Relaxed surfaces of Y4AlN3 (P63/mmc)

Miller indices refer to the conventional cell with roughly a = 3.5 Å, c = 26.7 Å. A slab's termination, or an adsorbate's site, needn't be the most stable one. Unless it was free, the lattice is the bulk crystal's, which may come from another functional.

A (10-12) slab (8 Al, 24 N and 32 Y atoms), relaxed in r2SCAN with the first 44 atoms held:
64
Lattice="3.478 0 0 0 27.3498 0 0 0 31.8179" pbc="T T F"
N 0 22.333 11.848
Al 1.739 18.411 11.992
Y 1.739 10.118 12.177
Y 0 15.731 12.416
N 0 8.436 12.827
Y 0 26.483 12.785
N 1.739 14.269 13.115
Y 1.739 23.572 13.157
Y 1.739 6.974 13.526
Y 0 20.649 13.526
Y 0 12.587 13.764
Al 0 4.294 13.95
N 1.739 0.373 14.094
N 1.739 11.021 14.44
N 0 24.696 14.44
N 1.739 21.669 14.786
Al 0 17.748 14.93
Y 0 9.455 15.116
Y 0 1.393 15.354
Y 1.739 15.068 15.354
Y 1.739 25.82 15.723
N 1.739 7.773 15.765
N 0 13.606 16.053
Y 0 22.909 16.095
Y 0 6.311 16.464
Y 1.739 19.986 16.464
Y 1.739 11.924 16.702
Al 1.739 3.631 16.888
N 0 27.06 17.032
N 0 10.358 17.378
N 1.739 24.033 17.378
N 0 21.006 17.724
Al 1.739 17.085 17.868
Y 1.739 8.792 18.054
Y 1.739 0.73 18.292
Y 0 14.405 18.292
N 0 7.11 18.703
Y 0 25.157 18.661
N 1.739 12.942 18.991
Y 1.739 22.245 19.033
Y 1.739 5.648 19.402
Y 0 11.261 19.64
Al 0 2.967 19.826
N 1.739 26.396 19.97
Y 0 21.94 7.837
N 1.739 22.839 8.904
Y 1.739 16.301 9.497
Al 0 18.91 9.53
N 0 14.923 10.237
Y 0 24.166 10.337
Y 1.739 21.236 10.669
Y 1.739 13.243 10.934
N 1.739 25.256 11.504
N 0 11.725 11.565
N 1.739 9.654 20.253
N 0 23.473 20.314
Y 0 8.136 20.884
Y 0 0.143 21.149
Y 1.739 24.562 21.481
N 1.739 6.456 21.581
Al 1.739 2.469 22.287
Y 0 5.078 22.321
N 0 25.89 22.914
Y 1.739 26.789 23.981
